Relaxed surfaces of In2Mg13PbAg4Te20 (I-4)

Miller indices refer to the conventional cell with roughly a = 14.4 Å, c = 12.9 Å. A slab's termination, or an adsorbate's site, needn't be the most stable one. Unless it was free, the lattice is the bulk crystal's, which may come from another functional.

A (310) slab (12 Ag, 6 In, 39 Mg, 3 Pb and 60 Te atoms), relaxed in r2SCAN+rVV10 with the first 40 atoms held:
120
Lattice="12.892 0 0 -6.446 22.8013 0 0 0 25.9309" pbc="T T F"
Ag 6.433 0.028 11.842
Te 11.286 2.264 11.843
Mg 6.395 4.559 11.795
Te -1.55 6.848 11.77
Te 4.83 6.851 11.831
Ag 6.459 9.115 11.819
Mg 0.051 9.173 11.846
Te -1.608 11.403 11.829
Te 4.844 11.384 11.836
Mg 0 13.681 11.848
In 6.446 13.681 11.848
Mg 0.051 18.189 11.849
Mg 12.841 0.002 11.9
Te 4.84 2.296 11.852
Ag -0.013 4.532 11.854
Te -1.608 15.958 11.866
Te 4.844 15.977 11.859
Ag 6.459 18.247 11.876
Te -1.55 20.513 11.925
Te 4.83 20.51 11.864
Te 1.608 0.018 14.13
Te 8.048 0.011 14.111
Mg 9.737 2.247 14.116
Mg 3.262 2.278 14.104
Te 1.616 4.544 14.117
Te 7.996 4.483 14.12
In 3.223 6.84 14.128
Pb 9.669 6.84 14.128
Te 1.616 9.137 14.139
Te 7.996 9.198 14.136
Mg -3.155 11.434 14.139
Te 1.608 13.663 14.125
Te 8.048 13.67 14.144
Mg -3.262 15.984 14.125
Mg 3.155 15.973 14.095
Te -4.84 18.236 14.144
Te 1.606 18.246 14.111
Mg 3.184 20.498 14.13
Mg 3.262 11.403 14.151
Mg -3.291 20.509 14.161
Te 4.529 11.349 7.01
Te -1.894 11.423 7.023
Te -1.749 15.899 7.026
Te 4.776 2.254 7.1
Te 4.74 6.827 7.12
Te 4.647 20.487 7.111
Te 11.206 2.335 7.154
Te 4.89 15.783 7.202
Te -1.714 20.471 7.154
Te -1.552 6.973 7.305
Mg -0.446 13.62 7.722
Mg 6.051 4.563 7.806
Mg 5.966 9.181 7.805
Mg 5.965 18.192 7.804
Mg -0.388 22.794 7.843
Ag -0.478 18.114 7.933
Ag 5.914 22.774 7.912
In -0.41 4.594 8.021
Ag -0.422 9.435 8.038
Ag 6.017 13.35 7.967
Mg 3.274 11.426 9.445
Mg -2.996 15.961 9.435
Mg 3.398 2.241 9.483
Mg 9.76 2.258 9.534
Mg 3.289 6.861 9.456
Mg 9.616 6.93 9.499
Te 8.061 9.18 9.546
Mg -3.164 11.39 9.454
Mg 3.342 15.85 9.473
In 3.272 20.475 9.517
Te 1.591 0.07 9.602
Te 8.126 4.556 9.608
Te 1.597 13.669 9.57
Te 8.12 13.761 9.603
Te -4.839 18.111 9.609
Te 1.688 18.152 9.594
Pb -3.22 20.486 9.565
Te 1.679 22.792 9.607
Te 1.757 4.512 9.691
Te 1.705 9.1 9.665
Te 4.81 15.928 16.311
Te -1.533 16.064 16.339
Te -1.493 20.389 16.316
Te 11.292 2.283 16.409
Te 4.918 2.378 16.364
Te 4.886 6.747 16.392
Te -1.539 11.406 16.376
Te 4.862 11.448 16.404
Mg 6.392 18.18 16.374
Te 4.823 20.509 16.393
In -0.055 22.799 16.398
Mg 0.054 4.549 16.471
Te -1.523 6.914 16.476
Mg 6.361 9.131 16.529
Mg 0.03 13.709 16.457
Mg -6.433 22.782 16.482
Ag 0.241 9.182 16.606
Ag 6.559 13.745 16.56
Ag 0.426 18.232 16.609
Ag 6.778 4.567 16.655
In -3.712 15.832 17.993
Mg 2.798 2.236 18.133
Mg 9.133 2.361 18.129
Mg 2.735 6.857 18.141
Mg 2.695 11.266 18.097
Mg 9.221 11.387 18.059
Mg 2.658 20.358 18.097
Mg -3.613 20.474 18.059
Mg 9.145 6.792 18.2
Te 1.485 4.517 18.818
Te 7.895 9.13 18.821
Te 1.473 13.63 18.807
Te -4.982 18.169 18.771
Te -4.927 22.724 18.81
Te 1.425 22.763 18.764
Te 7.942 13.651 19.002
Pb 3.475 15.844 18.987
Te 7.962 4.558 19.129
Te 1.465 9.047 19.059
Te 1.524 18.115 19.089

A (101) slab (8 Ag, 4 In, 26 Mg, 2 Pb and 40 Te atoms), relaxed in r2SCAN+rVV10 with the first 44 atoms held:
80
Lattice="12.0636 0 0 -3.4443 11.5615 0 0 0 33.3983" pbc="T T F"
Te 6.019 3.587 11.535
Mg 3.452 4.64 11.712
Te 5.173 11.418 12.021
Mg 6.029 0.895 12.308
Te 7.761 7.717 12.491
Ag 5.191 8.725 12.735
Te 10.337 4 13.003
Mg 7.742 5.048 13.156
Te 0.866 0.274 13.45
In 10.333 1.29 13.706
Te -0.024 8.093 13.951
Mg -2.622 9.121 14.154
Te 2.522 4.327 14.36
Ag -0.019 5.406 14.696
Te 5.163 0.631 14.905
Mg 2.61 1.617 15.184
Te 4.293 8.58 15.364
Mg 1.651 9.543 15.623
Te 6.98 4.729 15.867
Pb 4.301 5.787 16.109
Te 9.448 1.031 16.35
Ag 6.863 2.043 16.577
Te 8.626 8.868 16.821
Mg 6.065 9.903 17.135
Te -0.886 5.146 17.315
Mg 8.658 6.199 17.598
Te 1.702 1.419 17.804
Mg 11.183 2.484 18.006
Te 0.857 9.274 18.274
Mg -1.731 10.284 18.511
Te 3.41 5.513 18.845
Mg 0.788 6.581 18.96
Te 6.027 1.788 19.225
Mg 3.444 2.766 19.501
Te 5.167 9.655 19.723
Mg 2.615 10.648 19.967
Te 7.746 5.932 20.207
Ag 5.169 6.974 20.426
Te 10.345 2.2 20.663
In 7.745 3.219 20.914
Te -2.6 10.012 21.146
Mg 6.897 11.066 21.323
Te -0.002 6.282 21.632
Mg 9.473 7.321 21.92
Te 4.762 2.166 7.36
Te 4.692 10.225 7.5
Te 6.993 6.471 8.194
Mg 2.552 11.55 8.382
Te -3.134 10.701 8.71
Mg 2.66 1.068 8.832
Te 9.283 2.768 8.761
Mg 6.654 3.765 8.784
Mg 4.823 7.907 8.855
Mg 9.767 0.093 9.242
Te -0.828 6.945 9.391
Mg 8.69 8.025 9.807
Te 1.583 3.312 10.182
Mg -1.036 4.289 10.251
Te 0.899 11.017 10.586
Ag 0.711 0.747 10.821
Te 3.376 7.34 11.134
In 0.713 8.258 11.236
Te 2.464 2.577 22.091
Ag -0.223 3.619 22.594
Te 1.623 10.379 22.601
Mg -0.976 11.469 22.917
Te 4.187 6.714 23.081
Mg 4.468 4.011 23.159
In 1.525 7.704 23.47
Ag 7.154 0.203 23.572
Te 7 2.974 23.648
Mg 6.268 8.206 23.942
Te 6.231 10.908 24.044
Mg 9.265 4.432 24.407
Te 8.641 7.089 24.578
Te -0.386 3.69 25.353
Ag -1.254 8.647 25.452
Te -1.368 11.346 25.635
Te 0.734 6.9 25.965
Pb 11.431 0.723 26.149

A (111) slab (12 Ag, 6 In, 39 Mg, 3 Pb and 60 Te atoms), relaxed in r2SCAN+rVV10 with the first 44 atoms held:
120
Lattice="19.3433 0 0 8.5923 17.3302 0 0 0 26.244" pbc="T T F"
Mg 9.677 3.633 10.963
Ag 23.654 12.301 11.036
Te 18.813 0.868 11.209
Te 13.448 9.522 11.224
Mg 12.86 6.793 11.439
Mg 26.81 15.473 11.476
Te 2.677 4.084 11.634
Te 16.648 12.735 11.619
In 2.159 1.339 11.83
Mg 16.126 10.004 11.83
Te 5.927 7.254 12.035
Te 19.951 15.891 11.971
Mg 5.373 4.519 12.27
Mg 19.32 13.145 12.269
Te 14.528 1.816 12.443
Te 9.154 10.446 12.525
Ag 8.616 7.719 12.608
Mg 22.644 16.418 12.634
Te 17.733 5.005 12.814
Te 12.378 13.676 12.84
Mg 17.225 2.31 13.016
Mg 11.894 10.974 13.015
Te 20.957 8.198 13.212
Te 15.494 16.844 13.211
Ag 20.396 5.474 13.42
Mg 15.028 14.069 13.442
Te 10.236 2.835 13.613
Te 24.172 11.418 13.63
Pb 9.682 0.007 13.83
In 4.307 8.672 13.83
Te 13.447 5.919 14.038
Te 8.076 14.603 14.045
Ag 12.918 3.193 14.256
Mg 7.485 11.897 14.281
Te 2.713 0.486 14.439
Te 16.661 9.156 14.432
Mg 16.153 6.426 14.56
Mg 10.783 15.066 14.596
Te 5.91 3.686 14.835
Te 19.892 12.321 14.83
Ag 5.39 0.971 15.035
Mg 19.349 9.632 14.961
Te 9.141 6.868 15.208
Te 23.12 15.522 15.223
Te 3.738 3.77 7.136
Te 17.758 12.669 7.174
Te 21.267 15.987 7.216
Te 7.018 7.15 7.469
Te 15.672 1.696 8.014
Te 10.147 10.215 8.04
Mg 6.071 4.742 8.069
Te 18.739 4.882 8.134
Te 13.433 13.355 8.07
In 19.816 14.037 8.374
Te 22.052 7.915 8.655
Te 16.775 16.551 8.693
Mg 21.384 5.23 8.823
Mg 9.256 7.731 8.821
Mg 23.418 16.575 8.792
Mg 15.934 13.969 8.946
Te 5.754 11.011 9.086
Te 11.229 2.257 9.152
Ag 18.047 2.545 9.207
Mg 12.53 11.109 9.151
Ag 19.487 16.801 9.295
Mg 4.112 2.499 9.432
Mg 5.326 8.266 9.392
Mg 18.204 11.21 9.387
Te 14.431 5.585 9.552
Te 9.094 14.305 9.55
In 13.865 2.866 9.821
Pb 8.406 11.591 9.887
Te 17.771 8.638 10.094
Ag 11.829 14.182 10.125
Te 12.364 17.191 10.071
Mg 17.143 5.747 10.164
Te 20.846 12.018 10.239
Te 6.886 3.183 10.335
Mg 6.549 0.288 10.531
Mg 20.514 8.998 10.56
Te 10.221 6.303 10.893
Te 24.167 15.012 10.87
Te 17.88 1.319 15.54
Mg 8.577 4.14 15.485
Mg 22.537 12.751 15.579
Te 12.55 10.15 15.651
In 11.889 7.427 15.84
Mg 25.813 15.969 15.912
Te 20.859 4.648 16.015
Ag 18.108 13.937 16.03
Mg 4.122 5.28 16.057
Te 15.486 13.261 16.124
Mg 1.206 1.884 16.394
Mg 7.337 8.516 16.399
Mg 15.279 10.372 16.455
Mg 21.395 17.132 16.513
Te 4.615 7.944 16.594
Mg 16.051 2.89 16.712
Ag 10.668 11.781 16.699
Te 18.789 16.448 16.822
Te 8.033 11.074 16.937
Te 13.428 2.36 17.03
In 13.831 15.264 17.09
Te 16.651 5.467 17.196
Te 11.202 14.4 17.338
Mg 8.416 1.019 17.633
Te 19.417 8.639 17.637
Ag 22.035 9.778 17.616
Te 5.741 0.459 17.857
Mg 11.699 4.279 17.909
Mg 25.445 12.736 18.024
Te 9.059 3.597 18.158
Ag 15.136 7.589 18.19
Te 22.801 12.272 18.265
Pb 19.365 5.627 18.375
Te 12.487 6.85 18.493
Mg 9.367 16.281 18.48
Te 26.172 15.297 18.562
Te 16.937 9.593 18.673
Te 1.541 1.416 19.012
